Relaxed crystal structures

Cr(NH3)4ICl2 (C2/m), relaxed in r2SCAN+rVV10:
{"group": "C2/m", "cell": {"a": 9.797, "b": 8.452, "c": 5.907, "beta": 109.28}, "sites": [["Cr", "2a", 0, 0, 0], ["N", "8j", 0.128, 0.1724, 0.2203], ["H", "8j", 0.0899, 0.2034, 0.3553], ["H", "8j", 0.137, 0.2749, 0.1352], ["H", "8j", 0.2317, 0.1329, 0.2982], ["I", "2d", 0, 0.5, 0.5], ["Cl", "4i", 0.1598, 0, 0.7818]]}

NH4CrCl3 (Cc), relaxed in r2SCAN+rVV10:
{"group": "Cc", "cell": {"a": 7.054, "b": 11.68, "c": 6.157, "beta": 91.77}, "sites": [["Cr", "4a", 0, -0.004, 0], ["Cl", "4a", -0.0095, 0.157, 0.242], ["Cl", "4a", 0.2482, -0.0836, 0.3063], ["Cl", "4a", -0.2506, -0.0933, 0.191], ["N", "4a", -0.0053, 0.3412, 0.7457], ["H", "4a", 0.0796, 0.3377, 0.8844], ["H", "4a", -0.0904, 0.2697, 0.7331], ["H", "4a", 0.0784, 0.3455, 0.6135], ["H", "4a", -0.088, 0.4139, 0.75]]}

CrCl2 (P21/c), relaxed in r2SCAN+rVV10:
{"group": "P2_1/n", "cell": {"a": 3.889, "b": 5.585, "c": 5.908, "beta": 96.37}, "sites": [["Cr", "2a", 0, 0, 0], ["Cl", "4e", 0.0227, 0.2698, 0.3191]]}

NH4CrI3 (Cc), relaxed in r2SCAN+rVV10:
{"group": "Cc", "cell": {"a": 7.764, "b": 13.743, "c": 7.078, "beta": 98.14}, "sites": [["Cr", "4a", 0, -0.0012, 0], ["I", "4a", -0.0027, 0.1582, 0.2473], ["I", "4a", 0.2649, -0.0795, 0.3325], ["I", "4a", -0.2595, -0.0856, 0.1723], ["N", "4a", 0.0079, 0.3113, 0.7422], ["H", "4a", 0.019, 0.3465, 0.8715], ["H", "4a", -0.0618, 0.2476, 0.7459], ["H", "4a", 0.1314, 0.2957, 0.7152], ["H", "4a", -0.055, 0.3553, 0.6355]]}

CrH3 (R-3c), relaxed in r2SCAN+rVV10:
{"group": "R-3c", "cell": {"a": 4.293, "c": 11.616}, "sites": [["Cr", "6b", 0, 0, 0], ["H", "18e", 0.6561, 0, 0.25]]}

CrCl2 (Cmc21), relaxed in r2SCAN+rVV10:
{"group": "Cmc2_1", "cell": {"a": 3.415, "b": 6.81, "c": 11.573}, "sites": [["Cr", "4a", 0, 0.3426, 0], ["Cl", "4a", 0, 0.9745, 0.1207], ["Cl", "4a", 0, 0.7109, 0.8793]]}

CrCl2 (I41/a), relaxed in r2SCAN+rVV10:
{"group": "I4_1/a", "origin": 2, "cell": {"a": 7.381, "c": 9.974}, "sites": [["Cr", "8c", 0, 0, 0], ["Cl", "16f", 0.245, 0.2859, 0.0117]]}

NH4CrCl3 (Cc), relaxed in r2SCAN+rVV10:
{"group": "Cc", "cell": {"a": 7.119, "b": 11.942, "c": 11.611, "beta": 90.4}, "sites": [["Cr", "4a", 0.0075, 0.3307, 0.1197], ["Cr", "4a", 0.0051, 0.3429, 0.3775], ["Cl", "4a", 0.008, 0.514, 0.4866], ["Cl", "4a", -0.2727, 0.2661, 0.5016], ["Cl", "4a", 0.2272, 0.2578, 0.5047], ["Cl", "4a", -0.0007, 0.1784, 0.2567], ["Cl", "4a", 0.2778, 0.4206, 0.2448], ["Cl", "4a", -0.2149, 0.4261, 0.2421], ["N", "4a", 0.0043, 0.6811, 0.2482], ["N", "4a", -0.0024, 0.0075, 0.4987], ["H", "4a", 0.0876, 0.6803, 0.3205], ["H", "4a", -0.0768, 0.61, 0.2463], ["H", "4a", 0.0869, 0.6845, 0.176], ["H", "4a", -0.0798, 0.7516, 0.2498], ["H", "4a", -0.0864, -0.0021, 0.4271], ["H", "4a", 0.0808, 0.0773, 0.4895], ["H", "4a", -0.0842, 0.0175, 0.5708], ["H", "4a", 0.0805, -0.0628, 0.5076]]}

NH4CrCl3 (Cc), relaxed in r2SCAN+rVV10:
{"group": "Cc", "cell": {"a": 6.935, "b": 12.131, "c": 11.776, "beta": 88.06}, "sites": [["Cr", "4a", 0.0075, 0.3347, 0.1197], ["Cr", "4a", 0.0154, 0.3259, 0.3791], ["Cl", "4a", -0.0012, 0.4953, 0.5173], ["Cl", "4a", -0.2417, 0.2311, 0.4854], ["Cl", "4a", 0.2438, 0.2379, 0.4923], ["Cl", "4a", 0.0086, 0.164, 0.2223], ["Cl", "4a", 0.2707, 0.4074, 0.2624], ["Cl", "4a", -0.219, 0.4107, 0.2607], ["N", "4a", 0.0184, 0.6643, 0.2484], ["N", "4a", 0.0044, -0.0061, 0.4939], ["H", "4a", -0.0284, 0.6255, 0.3214], ["H", "4a", -0.022, 0.6193, 0.1792], ["H", "4a", 0.1665, 0.6698, 0.2473], ["H", "4a", -0.0411, 0.7419, 0.2464], ["H", "4a", -0.0456, -0.0449, 0.423], ["H", "4a", 0.1509, 0.0052, 0.4856], ["H", "4a", -0.0245, -0.0538, 0.5647], ["H", "4a", -0.0626, 0.0693, 0.5023]]}

NH4CrCl3 (Cc), relaxed in HSE06+D3:
{"group": "Cc", "cell": {"a": 6.925, "b": 12.16, "c": 12.025, "beta": 85.72}, "sites": [["Cr", "4a", 0.0075, 0.3397, 0.1197], ["Cr", "4a", 0.0185, 0.3197, 0.3825], ["Cl", "4a", -0.0079, 0.485, 0.532], ["Cl", "4a", -0.2468, 0.2153, 0.476], ["Cl", "4a", 0.2355, 0.2224, 0.4866], ["Cl", "4a", 0.0057, 0.1652, 0.208], ["Cl", "4a", 0.278, 0.4024, 0.2693], ["Cl", "4a", -0.2069, 0.4091, 0.2706], ["N", "4a", 0.019, 0.6682, 0.2487], ["N", "4a", -0.0011, -0.0141, 0.4898], ["H", "4a", -0.0373, 0.6358, 0.3224], ["H", "4a", -0.0186, 0.6204, 0.1832], ["H", "4a", 0.1671, 0.6706, 0.2482], ["H", "4a", -0.0352, 0.7464, 0.2422], ["H", "4a", -0.0461, -0.0534, 0.4208], ["H", "4a", 0.1439, 0.0022, 0.4797], ["H", "4a", -0.0263, -0.0628, 0.5594], ["H", "4a", -0.0751, 0.0588, 0.4994]]}

NH4CrCl3 (Pnma), relaxed in r2SCAN+rVV10:
{"group": "Pbnm", "cell": {"a": 6.91, "b": 6.904, "c": 9.992}, "sites": [["Cr", "4b", 0.5, 0, 0], ["Cl", "4c", 0.0112, 0.4967, 0.25], ["Cl", "8d", 0.7203, 0.2797, 0.0053], ["N", "4c", 0.0027, 0.0068, 0.25], ["H", "4c", 0.1496, -0.0163, 0.25], ["H", "4c", -0.0213, 0.1535, 0.25], ["H", "8d", -0.0582, -0.0545, 0.166]]}

NH4CrCl3 (P21/c), relaxed in r2SCAN+rVV10:
{"group": "P2_1/c", "cell": {"a": 3.963, "b": 14.25, "c": 8.787, "beta": 93.65}, "sites": [["Cr", "4e", 0.233, 0.0512, 0.1567], ["Cl", "4e", 0.2771, 0.2027, 0.2647], ["Cl", "4e", 0.6895, -0.0045, 0.3217], ["Cl", "4e", -0.1947, 0.1004, -0.0352], ["N", "4e", 0.7892, 0.1709, 0.5586], ["H", "4e", 0.6533, 0.1179, 0.5049], ["H", "4e", 0.9629, 0.1421, 0.6361], ["H", "4e", 0.6352, 0.2156, 0.6148], ["H", "4e", 0.9116, 0.207, 0.4775]]}
